Relaxed structures: amorphous SiO2/HfO2 with an oxide layer of 75% Gd and 25% Ti

Each slab has the added oxide between SiO2 below and HfO2 above. Learned potentials melted, quenched and relaxed it. DFT then relaxed only its middle, for up to 12 steps.

A slab (Gd6Hf24O109Si24Ti2), relaxed in r2SCAN:
165
Lattice="10.5 0 0 0 10.5 0 0 0 29" pbc="T T F"
O 6.755 5.609 5.216
O 3.919 6.022 5.206
O 9.316 6.219 5.223
O 10.026 8.776 5.222
O 8.464 3.611 5.39
O 1.366 6.71 5.388
O 8.96 0.891 5.605
Si 8.218 5.173 5.789
Si 10.4 7.28 5.79
O 2.693 2.35 5.903
Si 5.292 5.45 5.889
O 5.055 3.831 5.957
O 0.951 0.298 6.07
Si 9.948 10.167 6.072
Si 2.692 6.386 6.24
Si 8.991 2.382 6.309
O 4.995 1.237 6.597
Si 4.161 2.634 6.574
O 0.071 2.704 6.582
Si 1.38 1.749 6.668
O 3.12 7.67 7.134
O 5.299 9.043 7.208
O 2.547 5.173 7.333
O 5.401 6.365 7.256
O 8.339 5.241 7.408
O 10.437 7.407 7.421
O 9.418 9.768 7.571
Si 5.199 0.071 7.723
O 8.08 2.36 7.663
Si 4.609 7.704 7.791
O 3.86 3.095 8.097
O 1.715 1.569 8.232
O 6.625 0.3 8.431
Si 9.597 8.398 8.421
O 3.906 0.121 8.702
Si 3.162 4.442 8.661
O 8.208 7.57 8.69
Si 8.342 5.941 8.849
Si 7.501 1.549 8.9
Si 2.676 0.954 9.385
O 9.8 5.434 9.373
O 4.825 7.705 9.423
O 1.736 4.271 9.463
O 6.603 2.668 9.685
O 3.953 5.4 9.713
O 8.712 1.012 9.83
O 10.371 8.48 9.802
O 7.36 5.242 9.977
O 2.458 7.778 10.117
O 1.626 0.021 10.198
Si 0.502 4.884 10.32
Si 3.782 6.896 10.403
O 3.29 1.936 10.539
Si 7.129 3.762 10.759
Si 0.999 7.902 10.808
O 0.79 6.334 11.17
Si 8.802 1.33 11.415
O 0.177 3.956 11.547
O 8.315 2.91 11.577
O 4.959 0.363 11.711
Si 1.132 0.031 11.752
O 10.236 0.851 11.97
Si 3.708 1.377 12.04
O 6.178 4.198 11.95
O 4.046 6.785 12.034
O 6.473 8.645 12.141
O 0.933 8.937 12.054
O 7.572 0.601 12.183
Gd 6.715 6.505 12.167
Si 6.214 10.141 12.521
O 2.353 0.641 12.614
O 8.675 6.339 12.993
O 4.194 2.456 13.119
Gd 0.261 5.328 13.291
Gd 6.402 2.443 13.497
Si 3.483 6.727 13.704
O 1.882 6.929 13.795
O 6.006 0.123 14.036
O 3.917 5.281 14.346
O 6.415 6.148 14.264
O 1.313 3.786 14.48
O 4.273 7.741 14.705
Hf 8.273 6.504 15.014
O 9.926 7.819 14.957
Gd 3.391 3.161 15.249
O 9.594 5.065 15.215
O 6.045 3.071 15.434
O 3.686 0.881 15.614
Ti 1.092 7.677 15.668
O 8.964 2.436 15.78
O 1.433 9.427 15.802
Hf 5.149 6.115 15.856
Hf 0.094 3.475 16.044
O 7.54 8.118 16.106
Gd 5.425 9.992 16.119
O 7.485 0.376 16.39
O 2.045 6.268 16.476
Gd 9.224 9.609 16.454
O 1.762 2.407 16.593
O 7.061 5.75 16.688
Hf 2.255 0.443 16.853
Hf 7.243 2.301 16.859
O 4.532 4.677 17.164
O 5.168 7.68 17.364
O 0.133 0.559 17.544
O 0.143 7.719 17.522
O 5.538 1.342 17.65
O 0.045 4.662 17.712
O 3.689 9.807 17.901
Hf 7.098 7.255 17.979
Ti 1.508 5.967 18.229
O 7.993 3.307 18.441
O 8.283 8.837 18.463
O 2.461 1.206 18.919
O 2.524 4.639 18.951
O 2.499 7.364 18.993
Hf 4.469 0.967 19.23
Hf 4.417 4.6 19.177
O 8.355 6.302 19.191
Hf 4.195 8.172 19.162
Hf 0.547 1.07 19.346
Hf 9.307 4.47 19.296
Hf 9.818 7.943 19.339
O 5.379 6.406 19.608
O 5.128 2.844 19.784
O 0.267 6.175 19.825
O 5.356 9.757 19.846
O 0.066 2.901 19.853
O 0.284 9.665 19.876
O 4.17 1.047 21.449
O 9.42 1.052 21.447
O 4.174 4.548 21.449
O 9.423 4.553 21.448
O 9.427 8.046 21.45
O 4.176 8.053 21.452
O 1.445 1.047 21.642
O 6.694 1.048 21.646
O 1.449 4.548 21.645
O 6.698 4.549 21.643
O 1.454 8.047 21.643
O 6.701 8.046 21.645
Hf 0.331 2.798 21.93
Hf 5.58 2.799 21.933
Hf 0.333 6.299 21.933
Hf 5.584 6.297 21.933
Hf 0.333 9.796 21.929
Hf 5.582 9.796 21.934
Hf 2.916 1.046 23.032
Hf 8.165 1.048 23.031
Hf 2.916 4.545 23.033
Hf 8.168 4.548 23.032
Hf 2.919 8.046 23.034
Hf 8.17 8.047 23.033
O 4.207 2.797 23.401
O 9.458 2.8 23.399
O 4.211 6.295 23.402
O 9.461 6.298 23.405
O 4.211 9.799 23.407
O 9.46 9.8 23.397
O 1.767 2.795 23.459
O 7.017 2.8 23.46
O 1.77 6.298 23.463
O 7.021 6.297 23.462
O 1.769 9.796 23.459
O 7.019 9.796 23.46

A slab (Gd6Hf24O109Si24Ti2), relaxed in r2SCAN:
165
Lattice="10.5 0 0 0 10.5 0 0 0 29" pbc="T T F"
O 9.346 1.275 5.147
O 10.116 6.56 5.132
O 10.09 9.16 5.063
O 9.196 4.045 5.278
O 2.081 8.043 5.372
Si 0.441 7.893 5.644
O 7.469 5.895 5.813
Si 9.2 10.285 5.838
Si 9.087 5.543 5.923
O 7.614 9.796 5.935
O 4.703 9.292 5.962
O 5.853 1.203 6.129
Si 9.341 2.633 6.067
O 4.55 5.86 6.119
Si 3.198 8.731 6.444
Si 6.062 10.117 6.474
O 5.995 3.833 6.59
Si 6.083 5.442 6.586
O 8.076 2.392 7.047
O 0.166 2.857 6.97
O 2.293 9.936 7.038
Si 6.465 2.39 7.072
O 10.027 10.475 7.244
Si 3.392 6.002 7.32
O 0.282 7.858 7.285
O 1.754 5.787 7.387
O 9.614 5.577 7.5
O 3.493 7.612 7.597
Si 1.002 10.329 7.938
O 6.267 6.156 8.029
Si 0.398 6.431 8.096
O 6.15 9.936 8.09
O 3.85 4.76 8.29
O 1.461 1.271 8.519
Si 0.568 2.601 8.511
O 6.029 2.026 8.589
O 1.634 3.702 9.082
O 0.809 9.421 9.251
Si 3.103 4.081 9.594
O 0.293 6.725 9.629
O 9.913 2.784 9.69
Si 6.295 5.865 9.665
Gd 5.323 8.839 9.726
Si 5.677 2.758 9.961
O 4.058 2.862 10.047
O 6.335 4.263 10.016
O 5.065 6.706 10.216
Si 0.342 8.254 10.221
O 7.677 6.559 10.288
O 9.376 8.549 10.81
O 4.042 10.099 10.844
O 2.942 4.976 10.947
O 6.184 1.77 11.136
O 1.612 8.076 11.17
Si 9.86 3.112 11.302
Si 8.005 7.809 11.302
O 6.731 8.76 11.475
O 8.531 2.479 11.924
O 9.818 4.663 11.89
O 0.653 2.389 11.994
Si 3.72 10.489 12.306
Si 7.201 1.712 12.406
O 3.075 1.473 12.539
Si 3.257 5.099 12.53
Si 1.951 7.956 12.707
O 8.357 7.306 12.842
O 4.784 4.697 12.947
O 2.865 6.63 12.965
O 2.606 9.439 13.024
O 7.578 0.332 13.078
Si 1.848 2.404 13.068
Ti 8.994 5.622 13.249
O 2.278 3.981 13.299
O 6.377 2.554 13.556
O 7.382 4.921 13.607
O 0.609 7.951 13.566
O 4.689 10.376 13.638
Si 6.002 4.107 13.858
Gd 6.57 9.259 14.076
O 1.506 1.682 14.499
O 9.993 5.762 14.786
Hf 2.877 0.172 14.938
O 5.723 3.986 15.439
O 4.215 6.212 15.427
Hf 0.473 7.55 15.479
O 2.204 8.947 15.74
Gd 0.905 4.173 15.946
O 7.21 10.327 15.951
O 2.943 3.73 16.138
O 5.364 8.446 16.051
O 4.014 0.926 16.159
O 1.722 6.405 16.32
Gd 5.954 1.881 16.475
Ti 4.304 4.736 16.529
O 9.943 2.618 16.625
Hf 3.566 7.575 16.66
O 9.815 8.558 16.696
Gd 9.212 0.477 16.791
Hf 6.278 9.062 17.723
O 4.972 3.427 17.862
O 7.781 1.931 17.967
O 3.954 6.031 17.959
O 0.492 4.548 18.111
O 7.901 4.752 18.128
O 0.596 10.46 18.085
O 5.705 0.42 18.182
Hf 9.287 3.388 18.394
O 4.282 8.774 18.447
O 8.152 9.784 18.482
Hf 10.245 8.621 18.76
O 6.528 7.336 18.942
O 1.397 7.46 19.043
O 2.956 1.861 19.54
O 9.414 6.961 19.459
Hf 4.293 0.247 19.716
Hf 7.442 0.839 19.682
O 9.668 1.848 19.685
Hf 4.374 3.416 19.681
Hf 0.773 5.703 19.707
Hf 7.714 5.877 19.67
Hf 0.955 0.824 19.82
Gd 4.448 6.943 19.837
O 5.702 1.963 20.11
O 2.651 4.753 20.224
O 5.865 4.865 20.25
O 9.511 4.579 20.265
O 6.07 9.839 20.339
O 9.982 9.814 20.326
O 2.514 9.937 20.306
O 4.316 0.647 21.901
O 0.805 0.652 21.896
O 7.816 0.651 21.898
O 0.8 5.9 21.893
O 4.315 5.896 21.895
O 7.804 5.902 21.896
O 0.805 3.376 22.087
O 4.308 3.37 22.085
O 7.805 3.375 22.089
O 0.81 8.626 22.083
O 4.313 8.623 22.088
O 7.811 8.625 22.093
Hf 2.557 4.49 22.374
Hf 6.057 4.494 22.379
Hf 9.554 4.494 22.377
Hf 2.561 9.742 22.38
Hf 6.064 9.742 22.382
Hf 9.561 9.746 22.38
Hf 0.806 1.909 23.478
Hf 4.309 1.909 23.48
Hf 7.808 1.909 23.479
Hf 0.807 7.16 23.473
Hf 4.31 7.156 23.477
Hf 7.81 7.157 23.481
O 2.558 0.617 23.847
O 2.558 5.867 23.839
O 9.555 5.868 23.849
O 6.065 0.618 23.851
O 9.561 0.618 23.854
O 2.557 3.058 23.904
O 6.054 3.06 23.908
O 9.556 3.061 23.906
O 6.059 5.867 23.852
O 2.558 8.307 23.905
O 6.058 8.308 23.91
O 9.564 8.309 23.906

A slab (Gd6Hf24O109Si24Ti2), relaxed in r2SCAN:
165
Lattice="10.5 0 0 0 10.5 0 0 0 29" pbc="T T F"
O 8.869 8.301 5.191
O 10.175 5.834 5.312
O 0.759 0.532 5.448
O 6.502 7.397 5.438
O 6.655 10.052 5.441
O 0.396 3.266 5.494
O 6.299 2.237 5.577
O 8.28 4 5.592
O 0.887 8.255 5.753
Si 7.415 8.677 5.835
Si 10.03 7.358 5.879
Si 9.808 4.388 5.987
O 5.803 4.938 5.99
Si 6.811 3.659 6.184
Si 0.844 1.93 6.299
Si 6.358 0.833 6.422
Si 0.954 9.727 6.434
Si 6.037 6.415 6.633
O 2.39 1.992 6.862
O 4.859 0.7 7.138
O 2.43 9.941 7.102
O 7.738 0.859 7.321
O 4.779 7.23 7.275
O 9.678 7.114 7.442
O 10.222 1.77 7.498
O 7.6 8.695 7.478
O 10.159 9.803 7.456
Si 3.263 0.778 7.572
O 9.866 4.404 7.601
O 6.827 3.411 7.78
O 7.197 6.24 7.792
Si 9.21 0.554 7.968
Si 8.287 7.394 8.21
O 2.878 5.903 8.342
O 4.265 3.652 8.599
Si 3.914 7.117 8.618
O 1.615 3.737 8.932
Si 5.824 3.357 9.008
Si 0.051 4.139 9.023
O 3.15 0.94 9.196
Si 3.006 4.495 9.152
O 2.983 8.345 9.2
O 9.093 0.477 9.558
O 6.144 1.966 9.724
O 8.511 7.365 9.76
O 4.872 6.813 9.941
O 6.129 4.569 10.017
O 9.785 3.171 10.129
O 10.394 5.44 10.07
O 0.758 9.614 10.174
Si 2.158 8.843 10.512
O 3.479 4.822 10.701
Si 3.009 1.086 10.835
Si 5.016 5.44 10.814
Si 9.902 10.302 10.77
Si 9.714 4.424 11.209
Si 5.874 1.557 11.275
Si 8.424 7.689 11.331
O 1.775 1.891 11.429
O 8.972 9.187 11.438
O 2.982 9.979 11.374
O 4.288 1.826 11.487
O 6.195 0.059 11.552
O 1.846 7.63 11.563
O 8.215 4.638 11.698
O 6.975 7.522 11.904
O 10.014 0.759 12.096
O 9.553 6.893 12.244
O 6.626 2.635 12.264
O 5.584 5.196 12.323
O 0.312 4.484 12.454
Ti 0.765 6.465 12.533
Si 6.9 4.201 12.559
Gd 6.036 9.06 13.048
Gd 1.001 2.407 13.402
Si 9.436 0.157 13.566
O 7.88 10.259 13.662
O 0.053 9.492 13.913
O 3.909 8.509 13.983
O 7.346 4.381 14.101
O 1.122 7.053 14.162
Hf 2.12 9.309 14.156
O 2.47 0.741 14.366
O 9.609 1.555 14.403
O 6.629 7.509 14.658
O 5.344 2.072 14.915
O 2.257 3.346 15.133
Ti 7.169 5.904 15.162
Gd 7.286 1.16 15.293
Hf 3.615 1.945 15.643
Gd 4.695 7.748 15.909
Gd 10.114 7.953 15.85
O 5.755 9.902 15.92
O 1.909 9.005 16.092
O 8.839 9.767 16.067
O 5.729 5.701 16.215
O 8.638 6.143 16.207
Gd 1.923 4.513 17.116
O 3.973 3.294 17.291
O 3.453 0.761 17.403
O 10.428 3.552 17.43
O 0.388 6.219 17.409
O 3.596 6.078 17.458
O 7.299 1.188 17.576
O 0.271 0.819 17.704
O 7.229 4.079 17.77
Hf 9.098 4.934 17.911
Hf 1.801 10.046 17.934
Hf 5.768 10.084 17.916
Hf 5.296 4.74 17.959
O 4.465 8.589 18.01
O 10.343 8.774 18.041
Hf 8.889 10.172 17.962
O 7.32 9.1 18.457
O 2.006 3.243 19.01
Hf 3.682 2.096 19.116
Hf 0.204 2.285 19.117
Hf 7.287 2.444 19.227
Hf 0.409 7.197 19.195
Hf 3.639 7.166 19.181
O 2.064 8.518 19.174
O 5.4 3.264 19.394
O 5.367 0.748 19.541
O 9.012 3.445 19.455
O 5.277 5.997 19.525
O 9.212 6.119 19.51
O 2.035 0.762 19.615
O 8.953 0.923 19.624
O 1.983 5.999 19.638
O 0.218 1.995 21.255
O 3.722 1.991 21.254
O 7.226 1.994 21.259
O 0.222 7.246 21.267
O 3.724 7.241 21.264
O 7.229 7.243 21.263
O 3.727 9.964 21.449
O 0.225 4.719 21.463
O 3.721 4.715 21.452
O 7.227 4.717 21.458
O 0.226 9.966 21.455
O 7.23 9.966 21.452
Hf 1.976 0.581 21.734
Hf 5.478 0.582 21.738
Hf 8.977 0.585 21.741
Hf 5.474 5.832 21.744
Hf 1.975 5.833 21.75
Hf 8.976 5.835 21.751
Hf 0.223 3.243 22.845
Hf 3.722 3.243 22.84
Hf 7.224 3.246 22.845
Hf 0.227 8.499 22.85
Hf 3.728 8.497 22.844
Hf 7.229 8.498 22.845
O 1.972 1.95 23.206
O 5.473 1.95 23.211
O 8.974 1.953 23.215
O 1.976 7.204 23.221
O 5.479 7.202 23.215
O 8.976 7.205 23.225
O 1.976 4.392 23.277
O 5.471 4.392 23.267
O 8.973 4.394 23.277
O 1.979 9.647 23.268
O 5.477 9.644 23.266
O 8.977 9.649 23.273

A slab (Gd6Hf24O109Si24Ti2), relaxed in r2SCAN:
165
Lattice="10.5 0 0 0 10.5 0 0 0 29" pbc="T T F"
O 4.819 0.511 5.188
O 5.513 8.206 5.34
O 2.461 5.691 5.352
O 10.147 10.12 5.428
O 2.208 0.648 5.516
O 3.628 3.132 5.542
O 5.112 5.533 5.529
O 7.657 6.452 5.493
O 1.726 8.403 5.455
O 7.354 10.024 5.456
O 10.402 6.494 5.722
Si 5.764 9.775 5.784
Si 3.611 1.467 5.865
Si 6.106 6.777 5.932
Si 1.202 9.896 5.935
Si 3.704 4.766 5.955
Si 1.471 6.856 5.99
Si 8.765 9.824 6.273
Si 8.962 6.721 6.464
O 8.879 8.307 6.869
O 5.441 9.821 7.391
O 8.666 0.412 7.463
O 3.866 1.414 7.465
O 6.324 6.992 7.537
O 1.096 9.805 7.539
O 8.414 3.063 7.61
O 3.632 4.993 7.575
O 1.766 6.825 7.599
O 8.94 5.704 7.744
Si 5.03 0.634 8.282
O 6.371 1.542 8.332
Si 7.987 1.631 8.259
Si 3.048 6.274 8.42
Si 8.961 4.293 8.54
O 4.09 7.516 8.618
O 0.04 3.918 8.901
Si 5.668 7.057 9.015
Si 0.781 10.374 8.992
O 0.322 1.407 9.156
O 10.104 9.407 9.549
O 6.569 8.182 9.736
O 4.741 0.39 9.859
O 8.231 1.774 9.881
O 8.14 4.472 9.874
O 2.613 5.618 9.885
Si 0.381 2.793 10.001
O 5.72 5.725 9.999
O 2.053 10.183 9.967
O 1.88 3.019 10.466
Si 8.191 3.126 10.795
O 4.265 3.766 10.825
Si 2.737 4.328 10.925
Si 10.001 9.228 11.134
Si 5.592 4.602 11.235
Si 7.1 8.428 11.243
O 9.79 3.065 11.276
Si 4.981 0.013 11.442
O 8.72 8.338 11.437
Si 2.272 9.682 11.48
O 6.818 3.483 11.583
O 3.821 9.283 11.618
O 6.512 9.889 11.639
O 0.978 8.559 11.682
O 9.928 0.167 11.875
O 6.536 7.362 12.242
O 2.22 4.58 12.45
O 1.902 0.221 12.663
O 4.922 0.993 12.692
O 5.222 5.173 12.699
Si 0.367 0.518 13.191
O 0.266 2.015 13.658
Ti 5.612 6.807 13.716
Hf 0.688 3.984 13.838
O 10.309 5.76 13.786
Gd 0.832 7.662 14.002
O 0.004 9.837 14.254
O 4.781 8.527 14.386
Gd 6.121 10.415 14.439
Gd 4.072 4.078 14.527
O 3.946 6.269 14.7
O 6.725 6.209 14.836
O 7.585 8.801 15.023
O 8.31 0.771 15.069
O 2.017 4.021 15.216
O 9.941 3.781 15.472
Si 3.844 7.715 15.505
O 2.273 8.049 15.539
Ti 9.066 9.499 15.598
Gd 8.718 5.75 15.661
O 9.963 7.751 15.683
O 7.402 3.88 16.026
Hf 8.647 2.392 16.129
O 5.572 0.738 16.271
O 4.742 3.926 16.439
O 4.611 7.822 16.897
Gd 1.034 4.011 17.44
O 9.604 9.793 17.43
O 10.004 2.134 17.61
O 9.943 5.645 17.562
Gd 0.721 7.554 17.63
Hf 6.159 4.04 17.729
O 2.206 5.894 17.741
O 7.5 2.167 17.849
O 7.384 5.943 17.754
O 2.095 2.001 17.851
O 1.859 9.47 17.924
O 6.916 9.259 18.068
Hf 6.027 0.683 18.16
Hf 0.688 0.557 18.273
Hf 5.98 7.37 18.312
O 5.125 2.558 18.742
O 5.057 5.488 18.677
O 4.348 0.221 19.099
Hf 8.778 5.736 19.32
O 9.662 7.654 19.263
Hf 3.323 2.142 19.404
Hf 3.259 5.91 19.397
Hf 8.501 9.312 19.395
Hf 8.753 2.392 19.5
O 9.925 4.006 19.521
Hf 3.111 9.213 19.477
O 4.457 7.746 19.558
O 9.792 0.522 19.699
O 2.46 4.005 19.734
O 7.38 4.045 19.777
O 7.259 0.576 19.913
O 1.946 7.511 19.883
O 7.261 7.506 19.935
O 1.967 0.543 19.951
O 3.206 2.28 21.524
O 8.459 2.281 21.541
O 3.202 5.779 21.523
O 8.454 5.784 21.541
O 3.208 9.293 21.525
O 8.463 9.29 21.542
O 0.677 2.28 21.728
O 5.933 2.283 21.734
O 0.674 5.779 21.724
O 5.928 5.784 21.727
O 0.679 9.282 21.729
O 5.934 9.285 21.733
Hf 1.794 0.532 22.01
Hf 7.048 0.534 22.027
Hf 1.79 4.03 22.007
Hf 7.044 4.033 22.023
Hf 1.789 7.531 22.006
Hf 7.043 7.534 22.024
Hf 4.453 2.282 23.114
Hf 9.711 2.278 23.124
Hf 4.452 5.782 23.112
Hf 9.708 5.779 23.123
Hf 4.456 9.285 23.112
Hf 9.713 9.28 23.125
O 0.36 0.529 23.545
O 3.163 0.537 23.485
O 5.603 0.532 23.546
O 8.417 0.533 23.503
O 0.356 4.029 23.542
O 3.159 4.034 23.481
O 5.599 4.035 23.542
O 8.413 4.032 23.497
O 0.356 7.527 23.54
O 3.16 7.534 23.475
O 5.598 7.533 23.543
O 8.414 7.533 23.498

A slab (Gd6Hf24O109Si24Ti2), relaxed in r2SCAN:
165
Lattice="10.5 0 0 0 10.5 0 0 0 29" pbc="T T F"
O 3.032 5.545 5.178
O 1.016 7.548 5.213
O 3.666 2.724 5.255
O 10.329 9.98 5.404
O 8.821 7.913 5.479
O 4.324 0.111 5.64
O 6.169 8.656 5.603
O 1.853 0.997 5.786
O 6.963 6.157 5.843
O 3.54 8.05 5.841
O 9.912 2.078 5.9
Si 3.625 4.202 5.945
Si 2.386 6.914 5.86
Si 10.304 8.427 5.882
Si 3.38 1.358 6.107
Si 7.364 7.682 6.147
Si 0.332 0.782 6.222
Si 4.714 9.126 6.184
O 7.902 3.769 6.332
O 5.187 4.408 6.312
O 10.488 4.592 6.623
Si 6.7 4.818 6.689
Si 9.413 3.357 6.767
O 2.556 3.998 7.168
O 1.871 6.428 7.344
O 10.494 8.426 7.512
Si 1.29 4.928 7.58
O 3.558 1.579 7.714
O 7.48 7.823 7.746
O 0.295 0.471 7.825
O 4.841 9.188 7.786
O 9.469 2.91 8.328
O 6.757 5.049 8.3
Si 10.331 9.633 8.601
O 4.723 3.605 8.928
O 8.772 9.832 8.966
Si 4.22 2.032 9.123
O 0.831 4.713 9.114
Si 7.819 8.501 9.186
Si 5.057 9.709 9.276
O 5.304 0.829 9.395
Si 10.066 3.671 9.627
Si 5.827 4.65 9.61
O 6.395 8.988 9.835
O 0.837 9.209 9.777
O 3.593 9.299 9.866
O 8.715 7.534 10.054
O 5.258 6.067 10.211
O 9.183 4.681 10.432
O 3.25 1.901 10.454
O 0.291 2.531 10.504
Si 2.204 8.972 10.617
Gd 10.464 6.542 10.665
O 6.382 3.85 10.976
O 2.012 7.612 11.413
Si 5.38 6.803 11.686
O 2.221 10.154 11.772
Si 2.933 1.158 11.867
O 4.91 8.29 12.041
Si 0.086 2.195 12.066
O 6.941 6.694 12.12
O 9.608 0.897 12.151
O 1.687 1.927 12.601
Si 6.577 3.467 12.55
O 4.372 5.923 12.638
O 9.661 6.317 12.588
O 4.121 0.792 12.877
O 7.034 1.982 12.97
Si 8.162 6.067 12.953
O 10.209 3.316 13.123
O 5.097 3.62 13.413
O 7.503 4.583 13.375
Gd 3.512 9.036 13.4
Ti 8.531 0.576 13.63
Si 4.121 4.918 13.857
O 8.183 9.246 13.88
O 2.55 4.727 14.204
O 8.114 6.694 14.508
O 10.01 0.856 14.721
Gd 1.163 2.919 14.722
Gd 5.381 1.607 14.783
Si 8.204 8.226 15.137
O 4.675 5.607 15.25
O 4.428 10.056 15.225
O 7.518 0.857 15.283
O 3.324 2.281 15.416
O 2.653 8.17 15.592
Gd 6.817 5.31 15.742
O 6.44 3.253 16.109
O 6.894 8.071 16.148
O 9.497 8.386 16.095
O 9.78 3.061 16.158
Gd 2.466 6.009 16.236
Hf 9.058 1.204 16.457
Ti 3.42 9.544 16.588
O 1.681 3.783 16.892
O 2.535 0.471 17.381
Hf 3.243 2.576 17.358
O 0.044 0.22 17.512
O 5.072 1.583 17.559
O 0.532 5.814 17.62
O 7.963 4.852 17.707
O 7.994 10.142 17.772
Hf 10.24 3.907 17.889
O 4.549 4.182 17.921
O 4.7 9.365 17.948
Hf 9.847 8.903 17.999
Hf 6.399 3.125 18.122
Hf 6.554 8.624 18.055
O 8.335 2.255 18.218
O 3.093 6.657 18.29
O 6.009 6.841 18.768
O 8.376 7.738 18.805
O 0.877 8.178 18.947
O 0.443 2.475 19
Hf 1.267 0.7 19.249
O 3.039 1.941 19.322
Hf 4.454 5.595 19.333
Hf 4.522 0.544 19.358
Hf 7.918 5.903 19.396
Hf 1.281 6.317 19.377
Hf 7.953 0.732 19.509
O 6.247 1.831 19.706
O 9.809 5.058 19.763
O 6.412 9.811 19.843
O 6.35 4.58 19.855
O 9.783 10.196 19.873
O 2.695 4.872 19.975
O 2.85 9.986 19.951
O 1.063 0.683 21.526
O 4.57 0.685 21.521
O 8.073 0.679 21.53
O 1.059 5.93 21.527
O 4.569 5.93 21.523
O 8.065 5.929 21.526
O 1.063 3.406 21.715
O 4.566 3.408 21.716
O 8.064 3.401 21.716
O 1.067 8.658 21.718
O 4.571 8.66 21.706
O 8.073 8.655 21.718
Hf 2.814 4.526 22.008
Hf 6.317 4.526 22.01
Hf 9.813 4.525 22.008
Hf 2.82 9.777 22.004
Hf 6.324 9.777 22.005
Hf 9.82 9.778 22.016
Hf 1.066 1.941 23.107
Hf 4.567 1.943 23.105
Hf 8.066 1.941 23.111
Hf 1.064 7.192 23.107
Hf 4.567 7.195 23.1
Hf 8.066 7.19 23.108
O 2.822 0.653 23.472
O 6.318 0.654 23.474
O 9.821 0.652 23.487
O 2.815 3.094 23.535
O 6.315 3.095 23.54
O 9.814 3.093 23.536
O 2.815 5.905 23.473
O 6.318 5.904 23.479
O 9.815 5.901 23.479
O 2.821 8.344 23.529
O 6.315 8.345 23.53
O 9.817 8.343 23.543
